Relaxed surfaces of Hf2Zn3Al (R-3m)

Miller indices refer to the conventional cell with roughly a = 5.2 Å, c = 12.7 Å. A slab's termination, or an adsorbate's site, needn't be the most stable one. Unless it was free, the lattice is the bulk crystal's, which may come from another functional.

A (0001) slab (2 Al, 4 Hf and 6 Zn atoms, net moment 1.5 μB), relaxed in r2SCAN with the first 6 atoms held:
12
Lattice="5.1427 0 0 -2.5713 4.4537 0 0 0 21.9239" pbc="T T F"
Hf 0 0 6.443
Al 0 2.969 6.562
Hf 2.571 1.485 7.307
Zn 0 1.485 8.898
Zn -1.286 3.711 8.898
Zn 1.286 3.711 8.898
Hf 2.571 1.485 10.523
Al 0 0 11.021
Hf 0 2.969 11.63
Zn 1.294 0.747 13.115
Zn 3.849 0.747 13.115
Zn 2.571 2.96 13.115

A (0001) slab (2 Al, 4 Hf and 6 Zn atoms, net moment 1.4 μB), relaxed in r2SCAN with the first 6 atoms held:
12
Lattice="5.1427 0 0 -2.5713 4.4537 0 0 0 21.9239" pbc="T T F"
Zn 1.296 0.748 6.321
Zn 3.847 0.748 6.321
Zn 2.571 2.958 6.321
Hf 0 2.969 7.878
Al 0 0 8.388
Hf 2.571 1.485 8.898
Zn 0 1.502 10.538
Zn -1.27 3.703 10.538
Zn 1.27 3.703 10.538
Hf 2.571 1.485 12.128
Al 0 2.969 12.881
Hf 0 0 12.985

A (0001) slab with H added as an adsorbate (2 Al, 1 H, 4 Hf and 6 Zn atoms, net moment 0.2 μB), relaxed in r2SCAN with the first 6 atoms held:
13
Lattice="5.1427 0 0 -2.5713 4.4537 0 0 0 21.9239" pbc="T T F"
Zn 1.296 0.748 6.321
Zn 3.847 0.748 6.321
Zn 2.571 2.958 6.321
Hf 0 2.969 7.878
Al 0 0 8.388
Hf 2.571 1.485 8.898
Zn -0.004 1.495 10.54
Zn -1.274 3.705 10.544
Zn 1.274 3.708 10.54
Hf 2.605 1.465 12.199
Al 0.044 2.943 12.813
Hf 5.125 0.01 12.994
H 3.563 0.912 13.812
